Relaxed surfaces of Pt3Tl (P63/mmc)

Miller indices refer to the conventional cell with roughly a = 5.8 Å, c = 4.6 Å. A slab's termination, or an adsorbate's site, needn't be the most stable one. Unless it was free, the lattice is the bulk crystal's, which may come from another functional.

A (10-10) slab (12 Pt and 4 Tl atoms), relaxed in RPBE:
16
Lattice="4.696 0 0 0 5.9016 0 0 0 22.9183" pbc="T T F"
Tl 3.522 0 7
Pt 3.522 2.951 7.538
Pt 1.174 1.56 8.1
Pt 1.174 4.341 8.1
Pt 3.522 1.452 9.786
Pt 3.522 4.45 9.786
Tl 1.174 0 10.591
Pt 1.174 2.951 10.61
Pt 3.522 0 12.308
Tl 3.522 2.951 12.327
Pt 1.174 1.499 13.132
Pt 1.174 4.403 13.132
Pt 3.522 1.391 14.818
Pt 3.522 4.511 14.818
Pt 1.174 0 15.381
Tl 1.174 2.951 15.918

A (10-10) slab with O added as an adsorbate (1 O, 24 Pt and 8 Tl atoms), relaxed in RPBE with the first 16 atoms held:
33
Lattice="4.696 5.9016 0 -4.696 5.9016 0 0 0 22.9183" pbc="T T F"
Tl -1.174 5.902 5.75
Tl 3.522 5.902 5.75
Pt -1.174 2.951 6.288
Pt -1.174 8.852 6.288
Pt 1.174 1.56 6.85
Pt 1.174 4.341 6.85
Pt 1.174 7.462 6.85
Pt 1.174 10.243 6.85
Pt -1.174 4.45 8.536
Pt 3.522 4.45 8.536
Pt -1.174 7.353 8.536
Pt 3.522 7.353 8.536
Tl -3.522 5.902 9.341
Tl 1.174 5.902 9.341
Pt 1.174 2.951 9.36
Pt 1.174 8.852 9.36
Tl -1.174 2.951 11.044
Pt -1.174 5.91 11.061
Pt 3.522 5.893 11.061
Tl -1.174 8.852 11.084
Pt 1.183 1.525 11.903
Pt 1.182 4.377 11.903
Pt 1.165 7.427 11.903
Pt 1.166 10.278 11.903
Pt -1.174 4.445 13.521
Pt 3.522 7.358 13.521
Pt 3.522 4.661 13.56
Pt -1.174 7.142 13.56
Pt -3.522 5.902 14.126
Pt 1.174 5.902 14.126
O -1.174 8.852 14.72
Tl 0.947 2.951 15.112
Tl 1.401 8.852 15.112

A (10-10) slab with O added as an adsorbate (1 O, 24 Pt and 8 Tl atoms), relaxed in RPBE with the first 16 atoms held:
33
Lattice="4.696 5.9016 0 -4.696 5.9016 0 0 0 22.9183" pbc="T T F"
Tl -1.174 5.902 5.75
Tl 3.522 5.902 5.75
Pt -1.174 2.951 6.288
Pt -1.174 8.852 6.288
Pt 1.174 1.56 6.85
Pt 1.174 4.341 6.85
Pt 1.174 7.462 6.85
Pt 1.174 10.243 6.85
Pt -1.174 4.45 8.536
Pt 3.522 4.45 8.536
Pt -1.174 7.353 8.536
Pt 3.522 7.353 8.536
Tl -3.522 5.902 9.341
Tl 1.174 5.902 9.341
Pt 1.174 2.951 9.36
Pt 1.174 8.852 9.36
Pt -1.179 5.91 11.049
Pt 3.536 5.942 11.046
Tl -1.159 2.95 11.083
Tl -1.166 8.833 11.064
Pt -3.508 4.437 11.884
Pt 1.193 4.394 11.871
Pt 1.201 7.384 11.893
Pt 1.186 1.51 11.961
Pt -1.189 4.528 13.521
Pt 3.527 4.539 13.458
Pt -1.215 7.337 13.603
Pt 3.393 7.36 13.624
Pt 1.121 5.88 14.112
Pt -3.481 5.814 14.187
Tl 1.095 8.839 14.709
Tl 1.442 3.201 15.044
O 0.053 1.252 15.158

A (10-10) slab (24 Pt and 8 Tl atoms), relaxed in RPBE with the first 16 atoms held:
32
Lattice="4.696 5.9016 0 -4.696 5.9016 0 0 0 22.9183" pbc="T T F"
Tl -1.174 5.902 5.75
Tl 3.522 5.902 5.75
Pt -1.174 2.951 6.288
Pt -1.174 8.852 6.288
Pt 1.174 1.56 6.85
Pt 1.174 4.341 6.85
Pt 1.174 7.462 6.85
Pt 1.174 10.243 6.85
Pt -1.174 4.45 8.536
Pt 3.522 4.45 8.536
Pt -1.174 7.353 8.536
Pt 3.522 7.353 8.536
Tl -3.522 5.902 9.341
Tl 1.174 5.902 9.341
Pt 1.174 2.951 9.36
Pt 1.174 8.852 9.36
Tl -1.174 2.951 11.077
Pt -1.174 5.902 11.051
Pt 3.522 5.901 11.051
Tl -1.174 8.852 11.076
Pt 1.174 1.498 11.877
Pt 1.174 4.404 11.877
Pt 1.174 7.399 11.877
Pt 1.174 10.306 11.877
Pt -1.174 4.516 13.563
Pt 3.522 4.512 13.564
Pt -1.174 7.292 13.564
Pt 3.522 7.287 13.563
Pt -3.522 5.902 14.128
Pt 1.174 5.902 14.128
Tl 1.172 2.951 14.656
Tl 1.176 8.852 14.656

A (10-10) slab with OH added as an adsorbate (1 H, 1 O, 24 Pt and 8 Tl atoms), relaxed in RPBE with the first 16 atoms held:
34
Lattice="4.696 5.9016 0 -4.696 5.9016 0 0 0 22.9183" pbc="T T F"
Tl -1.174 5.902 5.75
Tl 3.522 5.902 5.75
Pt -1.174 2.951 6.288
Pt -1.174 8.852 6.288
Pt 1.174 1.56 6.85
Pt 1.174 4.341 6.85
Pt 1.174 7.462 6.85
Pt 1.174 10.243 6.85
Pt -1.174 4.45 8.536
Pt 3.522 4.45 8.536
Pt -1.174 7.353 8.536
Pt 3.522 7.353 8.536
Tl -3.522 5.902 9.341
Tl 1.174 5.902 9.341
Pt 1.174 2.951 9.36
Pt 1.174 8.852 9.36
Tl -1.175 2.935 11.076
Pt -1.175 5.896 11.053
Pt 3.523 5.898 11.052
Tl -1.173 8.837 11.077
Pt 1.176 1.494 11.877
Pt 1.174 10.245 11.855
Pt 1.172 4.435 11.95
Pt 1.175 7.304 11.96
Pt -1.157 4.503 13.542
Pt 3.499 4.515 13.532
Pt -1.208 7.295 13.566
Pt 3.555 7.304 13.563
Pt -3.527 5.839 14.084
Pt 1.17 5.974 14.248
Tl 1.167 8.866 14.701
Tl 1.19 2.862 14.77
O 1.169 5.044 16.153
H 0.266 5.166 16.498

A (10-10) slab with OH added as an adsorbate (1 H, 1 O, 24 Pt and 8 Tl atoms), relaxed in RPBE with the first 16 atoms held:
34
Lattice="4.696 5.9016 0 -4.696 5.9016 0 0 0 22.9183" pbc="T T F"
Tl -1.174 5.902 5.75
Tl 3.522 5.902 5.75
Pt -1.174 2.951 6.288
Pt -1.174 8.852 6.288
Pt 1.174 1.56 6.85
Pt 1.174 4.341 6.85
Pt 1.174 7.462 6.85
Pt 1.174 10.243 6.85
Pt -1.174 4.45 8.536
Pt 3.522 4.45 8.536
Pt -1.174 7.353 8.536
Pt 3.522 7.353 8.536
Tl -3.522 5.902 9.341
Tl 1.174 5.902 9.341
Pt 1.174 2.951 9.36
Pt 1.174 8.852 9.36
Pt 3.519 5.902 11.05
Tl -1.173 2.952 11.078
Pt -1.169 5.902 11.058
Tl -1.173 8.851 11.078
Pt 1.176 4.371 11.86
Pt 1.176 7.432 11.86
Pt -3.522 4.488 11.954
Pt -3.522 7.315 11.954
Pt -1.178 4.511 13.557
Pt 3.507 4.509 13.554
Pt -1.178 7.292 13.557
Pt 3.507 7.294 13.554
Pt 1.161 5.902 14.078
Pt -3.556 5.902 14.28
Tl 1.171 2.998 14.68
Tl 1.171 8.805 14.68
O -3.554 5.902 16.319
H -4.489 5.902 16.594
